Relaxed surfaces of CuAlZn2Se4 (I-42m)

Miller indices refer to the conventional cell with roughly a = 5.7 Å, c = 11.2 Å. A slab's termination, or an adsorbate's site, needn't be the most stable one. Unless it was free, the lattice is the bulk crystal's, which may come from another functional.

A (102) slab (5 Al, 5 Cu, 20 Se and 10 Zn atoms), relaxed in r2SCAN:
40
Lattice="5.63 0 0 0 15.8767 0 0 0 22.1398" pbc="T T F"
Se 4.208 1.981 6.842
Se 4.264 5.933 6.812
Se 4.152 13.817 6.981
Se 4.227 9.795 7.076
Cu 5.204 15.866 7.547
Zn 5.338 3.896 7.568
Zn 5.302 11.879 7.684
Al 5.227 7.784 7.78
Zn 2.992 1.964 8.896
Se 1.506 15.856 8.947
Cu 3.165 5.965 8.958
Al 2.912 13.92 8.984
Se 1.567 4.018 9.102
Zn 2.835 9.89 9.114
Se 1.497 7.824 9.165
Se 1.516 11.928 9.173
Zn 0.1 0.013 10.911
Se 4.336 2.025 11.047
Se 4.261 13.894 11.008
Al 0.189 3.945 11.07
Se 4.336 5.865 11.093
Se 4.261 9.874 11.131
Cu 5.62 11.884 11.07
Zn 0.1 7.878 11.229
Se 1.497 0.067 12.975
Se 1.567 3.873 13.038
Se 1.516 11.84 12.967
Zn 2.835 13.878 13.026
Cu 3.165 1.926 13.182
Zn 2.992 5.927 13.244
Se 1.506 7.912 13.193
Al 2.912 9.848 13.156
Al 5.227 0.107 14.36
Zn 5.302 11.889 14.456
Zn 5.338 3.995 14.572
Cu 5.204 7.901 14.593
Se 4.227 13.972 15.064
Se 4.152 9.95 15.159
Se 4.264 1.958 15.328
Se 4.208 5.91 15.297

A (102) slab with CO added as an adsorbate (10 Al, 1 C, 10 Cu, 1 O, 40 Se and 20 Zn atoms), relaxed in r2SCAN with the first 48 atoms held:
82
Lattice="11.26 0 0 0 15.8767 0 0 0 22.1398" pbc="T T F"
Se 4.208 1.981 5.592
Se 9.838 1.981 5.592
Se 4.264 5.933 5.562
Se 9.894 5.933 5.562
Se 4.152 13.817 5.731
Se 9.782 13.817 5.731
Se 4.227 9.795 5.826
Se 9.857 9.795 5.826
Zn 5.338 3.896 6.318
Zn 10.968 3.896 6.318
Cu 5.204 15.866 6.297
Cu 10.834 15.866 6.297
Zn 5.302 11.879 6.434
Zn 10.932 11.879 6.434
Al 5.227 7.784 6.53
Al 10.857 7.784 6.53
Zn 2.992 1.964 7.646
Zn 8.622 1.964 7.646
Cu 3.165 5.965 7.708
Cu 8.795 5.965 7.708
Al 2.912 13.92 7.734
Al 8.542 13.92 7.734
Se 1.506 15.856 7.697
Se 7.136 15.856 7.697
Se 1.567 4.018 7.852
Se 7.197 4.018 7.852
Se 1.497 7.824 7.915
Se 7.127 7.824 7.915
Zn 2.835 9.89 7.864
Zn 8.465 9.89 7.864
Se 1.516 11.928 7.923
Se 7.146 11.928 7.923
Zn 0.1 0.013 9.661
Zn 5.73 0.013 9.661
Se 4.336 2.025 9.797
Se 9.966 2.025 9.797
Al 0.189 3.945 9.82
Al 5.819 3.945 9.82
Se 4.336 5.865 9.843
Se 9.966 5.865 9.843
Cu 5.62 11.884 9.82
Cu 11.25 11.884 9.82
Se 4.261 13.894 9.758
Se 9.891 13.894 9.758
Se 4.261 9.874 9.881
Se 9.891 9.874 9.881
Zn 0.1 7.878 9.979
Zn 5.73 7.878 9.979
Se 1.498 0.067 11.723
Se 7.127 0.067 11.726
Se 1.512 11.838 11.72
Se 7.148 11.836 11.726
Se 1.567 3.874 11.789
Se 7.197 3.879 11.792
Zn 2.832 13.874 11.775
Zn 8.464 13.876 11.778
Cu 3.165 1.928 11.933
Cu 8.794 1.927 11.932
Se 1.48 7.913 11.944
Se 7.14 7.91 11.944
Al 2.903 9.837 11.9
Al 8.546 9.843 11.904
Zn 2.979 5.94 11.982
Zn 8.634 5.933 11.991
Al 5.223 0.109 13.106
Al 10.859 0.11 13.108
Zn 5.293 11.889 13.203
Zn 10.927 11.88 13.217
Zn 5.329 3.997 13.317
Zn 10.972 4.006 13.335
Cu 5.207 7.906 13.342
Se 4.223 13.975 13.813
Se 9.862 13.972 13.814
Se 4.142 9.949 13.904
Se 9.81 9.917 13.885
Se 4.198 5.916 14.037
Se 9.87 5.947 14.022
Cu 0.045 7.91 13.979
Se 4.262 1.959 14.079
Se 9.897 1.965 14.075
C 1.067 8.024 15.489
O 1.632 8.066 16.473

A (102) slab with CO added as an adsorbate (10 Al, 1 C, 10 Cu, 1 O, 40 Se and 20 Zn atoms), relaxed in r2SCAN with the first 48 atoms held:
82
Lattice="11.26 0 0 0 15.8767 0 0 0 22.1398" pbc="T T F"
Se 4.208 1.981 5.592
Se 9.838 1.981 5.592
Se 4.264 5.933 5.562
Se 9.894 5.933 5.562
Se 4.152 13.817 5.731
Se 9.782 13.817 5.731
Se 4.227 9.795 5.826
Se 9.857 9.795 5.826
Zn 5.338 3.896 6.318
Zn 10.968 3.896 6.318
Cu 5.204 15.866 6.297
Cu 10.834 15.866 6.297
Zn 5.302 11.879 6.434
Zn 10.932 11.879 6.434
Al 5.227 7.784 6.53
Al 10.857 7.784 6.53
Zn 2.992 1.964 7.646
Zn 8.622 1.964 7.646
Cu 3.165 5.965 7.708
Cu 8.795 5.965 7.708
Al 2.912 13.92 7.734
Al 8.542 13.92 7.734
Se 1.506 15.856 7.697
Se 7.136 15.856 7.697
Se 1.567 4.018 7.852
Se 7.197 4.018 7.852
Se 1.497 7.824 7.915
Se 7.127 7.824 7.915
Zn 2.835 9.89 7.864
Zn 8.465 9.89 7.864
Se 1.516 11.928 7.923
Se 7.146 11.928 7.923
Zn 0.1 0.013 9.661
Zn 5.73 0.013 9.661
Se 4.336 2.025 9.797
Se 9.966 2.025 9.797
Al 0.189 3.945 9.82
Al 5.819 3.945 9.82
Se 4.336 5.865 9.843
Se 9.966 5.865 9.843
Cu 5.62 11.884 9.82
Cu 11.25 11.884 9.82
Se 4.261 13.894 9.758
Se 9.891 13.894 9.758
Se 4.261 9.874 9.881
Se 9.891 9.874 9.881
Zn 0.1 7.878 9.979
Zn 5.73 7.878 9.979
Se 1.517 0.039 11.699
Se 7.127 0.077 11.728
Se 1.516 11.828 11.72
Se 7.161 11.861 11.72
Se 1.57 3.858 11.787
Se 7.17 3.911 11.798
Zn 2.844 13.862 11.767
Zn 8.495 13.908 11.79
Cu 3.161 1.894 11.934
Cu 8.714 2.002 11.882
Se 1.506 7.903 11.943
Se 7.131 7.918 11.946
Al 2.912 9.84 11.904
Al 8.537 9.853 11.903
Zn 2.986 5.916 11.989
Zn 8.627 5.942 11.993
Al 5.214 0.11 13.087
Zn 10.942 11.844 13.224
Zn 5.309 11.882 13.197
Zn 5.315 4.015 13.331
Zn 10.954 3.951 13.309
Cu 5.202 7.9 13.347
Cu 10.834 7.864 13.34
Al 11.123 0.019 13.383
Se 9.883 13.926 13.836
Se 4.231 13.97 13.814
Se 9.779 9.912 13.907
Se 4.153 9.953 13.908
Se 9.886 1.896 13.993
Se 9.839 5.874 14.047
Se 4.264 1.959 14.082
Se 4.183 5.923 14.059
C 1.05 0.008 15.133
O 1.532 0.084 16.146

A (102) slab with CO added as an adsorbate (10 Al, 1 C, 10 Cu, 1 O, 40 Se and 20 Zn atoms), relaxed in r2SCAN with the first 48 atoms held:
82
Lattice="11.26 0 0 0 15.8767 0 0 0 22.1398" pbc="T T F"
Se 4.208 1.981 5.592
Se 9.838 1.981 5.592
Se 4.264 5.933 5.562
Se 9.894 5.933 5.562
Se 4.152 13.817 5.731
Se 9.782 13.817 5.731
Se 4.227 9.795 5.826
Se 9.857 9.795 5.826
Zn 5.338 3.896 6.318
Zn 10.968 3.896 6.318
Cu 5.204 15.866 6.297
Cu 10.834 15.866 6.297
Zn 5.302 11.879 6.434
Zn 10.932 11.879 6.434
Al 5.227 7.784 6.53
Al 10.857 7.784 6.53
Zn 2.992 1.964 7.646
Zn 8.622 1.964 7.646
Cu 3.165 5.965 7.708
Cu 8.795 5.965 7.708
Al 2.912 13.92 7.734
Al 8.542 13.92 7.734
Se 1.506 15.856 7.697
Se 7.136 15.856 7.697
Se 1.567 4.018 7.852
Se 7.197 4.018 7.852
Se 1.497 7.824 7.915
Se 7.127 7.824 7.915
Zn 2.835 9.89 7.864
Zn 8.465 9.89 7.864
Se 1.516 11.928 7.923
Se 7.146 11.928 7.923
Zn 0.1 0.013 9.661
Zn 5.73 0.013 9.661
Se 4.336 2.025 9.797
Se 9.966 2.025 9.797
Al 0.189 3.945 9.82
Al 5.819 3.945 9.82
Se 4.336 5.865 9.843
Se 9.966 5.865 9.843
Cu 5.62 11.884 9.82
Cu 11.25 11.884 9.82
Se 4.261 13.894 9.758
Se 9.891 13.894 9.758
Se 4.261 9.874 9.881
Se 9.891 9.874 9.881
Zn 0.1 7.878 9.979
Zn 5.73 7.878 9.979
Se 1.496 0.057 11.729
Se 7.128 0.053 11.729
Se 1.47 11.829 11.722
Se 7.15 11.841 11.72
Se 1.57 3.869 11.787
Se 7.195 3.874 11.789
Zn 2.815 13.849 11.761
Zn 8.49 13.863 11.786
Cu 3.167 1.914 11.934
Cu 8.787 1.921 11.93
Se 1.504 7.913 11.946
Se 7.142 7.927 11.945
Al 2.894 9.864 11.89
Al 8.562 9.864 11.914
Zn 2.988 5.928 11.991
Zn 8.617 5.933 11.993
Al 5.214 0.111 13.094
Al 10.858 0.1 13.122
Zn 5.299 11.892 13.195
Zn 5.336 3.998 13.322
Zn 10.966 3.99 13.315
Cu 5.208 7.905 13.34
Cu 10.838 7.899 13.356
Zn 11.135 11.87 13.527
Se 4.215 13.97 13.803
Se 9.865 13.966 13.822
Se 9.776 9.938 13.931
Se 4.139 9.957 13.898
Se 4.207 5.916 14.045
Se 9.838 5.903 14.045
Se 4.264 1.96 14.081
Se 9.893 1.957 14.074
C 1.051 11.868 15.354
O 1.512 11.809 16.376

A (102) slab (10 Al, 10 Cu, 40 Se and 20 Zn atoms), relaxed in r2SCAN with the first 48 atoms held:
80
Lattice="11.26 0 0 0 15.8767 0 0 0 22.1398" pbc="T T F"
Se 4.208 1.981 5.592
Se 9.838 1.981 5.592
Se 4.264 5.933 5.562
Se 9.894 5.933 5.562
Se 4.152 13.817 5.731
Se 9.782 13.817 5.731
Se 4.227 9.795 5.826
Se 9.857 9.795 5.826
Zn 5.338 3.896 6.318
Zn 10.968 3.896 6.318
Cu 5.204 15.866 6.297
Cu 10.834 15.866 6.297
Zn 5.302 11.879 6.434
Zn 10.932 11.879 6.434
Al 5.227 7.784 6.53
Al 10.857 7.784 6.53
Zn 2.992 1.964 7.646
Zn 8.622 1.964 7.646
Cu 3.165 5.965 7.708
Cu 8.795 5.965 7.708
Al 2.912 13.92 7.734
Al 8.542 13.92 7.734
Se 1.506 15.856 7.697
Se 7.136 15.856 7.697
Se 1.567 4.018 7.852
Se 7.197 4.018 7.852
Se 1.497 7.824 7.915
Se 7.127 7.824 7.915
Zn 2.835 9.89 7.864
Zn 8.465 9.89 7.864
Se 1.516 11.928 7.923
Se 7.146 11.928 7.923
Zn 0.1 0.013 9.661
Zn 5.73 0.013 9.661
Se 4.336 2.025 9.797
Se 9.966 2.025 9.797
Al 0.189 3.945 9.82
Al 5.819 3.945 9.82
Se 4.336 5.865 9.843
Se 9.966 5.865 9.843
Cu 5.62 11.884 9.82
Cu 11.25 11.884 9.82
Se 4.261 13.894 9.758
Se 9.891 13.894 9.758
Se 4.261 9.874 9.881
Se 9.891 9.874 9.881
Zn 0.1 7.878 9.979
Zn 5.73 7.878 9.979
Se 1.499 0.068 11.724
Se 7.129 0.065 11.725
Se 1.516 11.84 11.717
Se 7.149 11.838 11.719
Se 1.567 3.875 11.788
Se 7.197 3.874 11.789
Zn 2.836 13.878 11.776
Zn 8.468 13.876 11.778
Cu 3.167 1.928 11.933
Cu 8.797 1.925 11.933
Se 1.504 7.914 11.948
Se 7.137 7.911 11.945
Al 2.912 9.848 11.908
Al 8.546 9.845 11.91
Zn 2.992 5.93 11.992
Zn 8.623 5.926 11.996
Al 5.229 0.109 13.109
Al 10.859 0.112 13.109
Zn 5.302 11.888 13.205
Zn 10.934 11.891 13.21
Zn 5.337 4 13.321
Zn 10.968 4.001 13.323
Cu 5.203 7.906 13.343
Cu 10.843 7.91 13.363
Se 4.23 13.974 13.812
Se 9.862 13.976 13.815
Se 4.151 9.953 13.911
Se 9.783 9.955 13.916
Se 4.205 5.915 14.046
Se 4.268 1.961 14.078
Se 9.897 1.963 14.079
Se 9.839 5.917 14.051

A (102) slab (10 Al, 10 Cu, 40 Se and 20 Zn atoms), relaxed in HSE06+D4 with the first 48 atoms held:
80
Lattice="11.26 0 0 0 15.8767 0 0 0 22.1398" pbc="T T F"
Se 4.208 1.981 5.592
Se 9.838 1.981 5.592
Se 4.264 5.933 5.562
Se 9.894 5.933 5.562
Se 4.152 13.817 5.731
Se 9.782 13.817 5.731
Se 4.227 9.795 5.826
Se 9.857 9.795 5.826
Zn 5.338 3.896 6.318
Zn 10.968 3.896 6.318
Cu 5.204 15.866 6.297
Cu 10.834 15.866 6.297
Zn 5.302 11.879 6.434
Zn 10.932 11.879 6.434
Al 5.227 7.784 6.53
Al 10.857 7.784 6.53
Zn 2.992 1.964 7.646
Zn 8.622 1.964 7.646
Cu 3.165 5.965 7.708
Cu 8.795 5.965 7.708
Al 2.912 13.92 7.734
Al 8.542 13.92 7.734
Se 1.506 15.856 7.697
Se 7.136 15.856 7.697
Se 1.567 4.018 7.852
Se 7.197 4.018 7.852
Se 1.497 7.824 7.915
Se 7.127 7.824 7.915
Zn 2.835 9.89 7.864
Zn 8.465 9.89 7.864
Se 1.516 11.928 7.923
Se 7.146 11.928 7.923
Zn 0.1 0.013 9.661
Zn 5.73 0.013 9.661
Se 4.336 2.025 9.797
Se 9.966 2.025 9.797
Al 0.189 3.945 9.82
Al 5.819 3.945 9.82
Se 4.336 5.865 9.843
Se 9.966 5.865 9.843
Cu 5.62 11.884 9.82
Cu 11.25 11.884 9.82
Se 4.261 13.894 9.758
Se 9.891 13.894 9.758
Se 4.261 9.874 9.881
Se 9.891 9.874 9.881
Zn 0.1 7.878 9.979
Zn 5.73 7.878 9.979
Se 1.501 0.042 11.708
Se 7.131 0.042 11.708
Se 1.532 11.824 11.701
Se 7.162 11.824 11.701
Se 1.556 3.875 11.765
Se 7.186 3.875 11.765
Zn 2.839 13.862 11.756
Zn 8.469 13.862 11.756
Cu 3.114 1.938 11.899
Cu 8.744 1.938 11.899
Se 1.524 7.913 11.92
Se 7.154 7.913 11.92
Al 2.915 9.843 11.882
Al 8.545 9.843 11.882
Zn 2.985 5.918 11.964
Zn 8.615 5.918 11.964
Al 5.268 0.07 13.113
Al 10.898 0.07 13.113
Zn 5.323 11.861 13.195
Zn 10.953 11.861 13.195
Zn 5.337 3.972 13.307
Zn 10.967 3.972 13.307
Cu 5.24 7.876 13.354
Cu 10.87 7.876 13.354
Se 4.241 13.952 13.791
Se 9.871 13.952 13.791
Se 4.136 9.94 13.88
Se 9.766 9.94 13.88
Se 4.274 1.912 14.038
Se 9.904 1.912 14.038
Se 4.187 5.878 14.024
Se 9.817 5.878 14.024

A (102) slab with CO added as an adsorbate (10 Al, 1 C, 10 Cu, 1 O, 40 Se and 20 Zn atoms), relaxed in HSE06+D4 with the first 48 atoms held:
82
Lattice="11.26 0 0 0 15.8767 0 0 0 22.1398" pbc="T T F"
Se 4.208 1.981 5.592
Se 9.838 1.981 5.592
Se 4.264 5.933 5.562
Se 9.894 5.933 5.562
Se 4.152 13.817 5.731
Se 9.782 13.817 5.731
Se 4.227 9.795 5.826
Se 9.857 9.795 5.826
Zn 5.338 3.896 6.318
Zn 10.968 3.896 6.318
Cu 5.204 15.866 6.297
Cu 10.834 15.866 6.297
Zn 5.302 11.879 6.434
Zn 10.932 11.879 6.434
Al 5.227 7.784 6.53
Al 10.857 7.784 6.53
Zn 2.992 1.964 7.646
Zn 8.622 1.964 7.646
Cu 3.165 5.965 7.708
Cu 8.795 5.965 7.708
Al 2.912 13.92 7.734
Al 8.542 13.92 7.734
Se 1.506 15.856 7.697
Se 7.136 15.856 7.697
Se 1.567 4.018 7.852
Se 7.197 4.018 7.852
Se 1.497 7.824 7.915
Se 7.127 7.824 7.915
Zn 2.835 9.89 7.864
Zn 8.465 9.89 7.864
Se 1.516 11.928 7.923
Se 7.146 11.928 7.923
Zn 0.1 0.013 9.661
Zn 5.73 0.013 9.661
Se 4.336 2.025 9.797
Se 9.966 2.025 9.797
Al 0.189 3.945 9.82
Al 5.819 3.945 9.82
Se 4.336 5.865 9.843
Se 9.966 5.865 9.843
Cu 5.62 11.884 9.82
Cu 11.25 11.884 9.82
Se 4.261 13.894 9.758
Se 9.891 13.894 9.758
Se 4.261 9.874 9.881
Se 9.891 9.874 9.881
Zn 0.1 7.878 9.979
Zn 5.73 7.878 9.979
Se 1.516 0.028 11.678
Se 7.132 0.055 11.709
Se 1.532 11.82 11.704
Se 7.178 11.847 11.701
Zn 2.842 13.859 11.746
Se 1.554 3.871 11.768
Se 7.166 3.905 11.774
Zn 8.5 13.895 11.775
Cu 3.105 1.924 11.896
Cu 8.702 1.987 11.869
Se 1.525 7.909 11.919
Se 7.151 7.92 11.921
Al 2.912 9.841 11.879
Al 8.539 9.851 11.879
Zn 2.981 5.912 11.962
Zn 8.619 5.93 11.966
Al 5.26 0.071 13.094
Zn 10.958 11.832 13.207
Zn 5.331 11.855 13.18
Al 11.121 0.01 13.339
Zn 10.954 3.943 13.306
Zn 5.321 3.989 13.313
Cu 5.229 7.877 13.343
Cu 10.861 7.853 13.337
Se 9.897 13.922 13.809
Se 4.243 13.951 13.786
Se 4.136 9.945 13.879
Se 9.762 9.915 13.878
Se 4.275 1.913 14.036
Se 9.902 1.872 13.982
Se 4.167 5.89 14.033
Se 9.816 5.859 14.025
C 1.111 15.843 15.082
O 1.649 0.013 16.059

A (102) slab with CO added as an adsorbate (10 Al, 1 C, 10 Cu, 1 O, 40 Se and 20 Zn atoms), relaxed in HSE06+D4 with the first 48 atoms held:
82
Lattice="11.26 0 0 0 15.8767 0 0 0 22.1398" pbc="T T F"
Se 4.208 1.981 5.592
Se 9.838 1.981 5.592
Se 4.264 5.933 5.562
Se 9.894 5.933 5.562
Se 4.152 13.817 5.731
Se 9.782 13.817 5.731
Se 4.227 9.795 5.826
Se 9.857 9.795 5.826
Zn 5.338 3.896 6.318
Zn 10.968 3.896 6.318
Cu 5.204 15.866 6.297
Cu 10.834 15.866 6.297
Zn 5.302 11.879 6.434
Zn 10.932 11.879 6.434
Al 5.227 7.784 6.53
Al 10.857 7.784 6.53
Zn 2.992 1.964 7.646
Zn 8.622 1.964 7.646
Cu 3.165 5.965 7.708
Cu 8.795 5.965 7.708
Al 2.912 13.92 7.734
Al 8.542 13.92 7.734
Se 1.506 15.856 7.697
Se 7.136 15.856 7.697
Se 1.567 4.018 7.852
Se 7.197 4.018 7.852
Se 1.497 7.824 7.915
Se 7.127 7.824 7.915
Zn 2.835 9.89 7.864
Zn 8.465 9.89 7.864
Se 1.516 11.928 7.923
Se 7.146 11.928 7.923
Zn 0.1 0.013 9.661
Zn 5.73 0.013 9.661
Se 4.336 2.025 9.797
Se 9.966 2.025 9.797
Al 0.189 3.945 9.82
Al 5.819 3.945 9.82
Se 4.336 5.865 9.843
Se 9.966 5.865 9.843
Cu 5.62 11.884 9.82
Cu 11.25 11.884 9.82
Se 4.261 13.894 9.758
Se 9.891 13.894 9.758
Se 4.261 9.874 9.881
Se 9.891 9.874 9.881
Zn 0.1 7.878 9.979
Zn 5.73 7.878 9.979
Se 1.502 0.049 11.706
Se 7.133 0.046 11.705
Se 1.53 11.828 11.705
Se 7.17 11.819 11.706
Se 1.553 3.883 11.768
Se 7.184 3.892 11.77
Zn 2.836 13.866 11.756
Zn 8.47 13.863 11.759
Cu 3.111 1.95 11.896
Cu 8.735 1.952 11.894
Se 1.498 7.919 11.915
Se 7.154 7.915 11.924
Al 2.904 9.837 11.873
Al 8.556 9.835 11.886
Zn 2.974 5.936 11.956
Zn 8.632 5.936 11.964
Al 5.268 0.072 13.106
Al 10.899 0.075 13.11
Zn 5.319 11.863 13.185
Zn 10.95 11.86 13.206
Zn 5.33 3.977 13.309
Zn 10.965 3.982 13.318
Cu 5.225 7.883 13.342
Se 4.242 13.956 13.787
Se 9.874 13.957 13.791
Cu 0.025 7.889 13.91
Se 4.125 9.945 13.874
Se 9.797 9.914 13.865
Se 4.275 1.914 14.035
Se 9.903 1.921 14.032
Se 4.172 5.886 14.019
Se 9.852 5.921 14.001
C 1.123 8.01 15.421
O 1.749 8.041 16.356
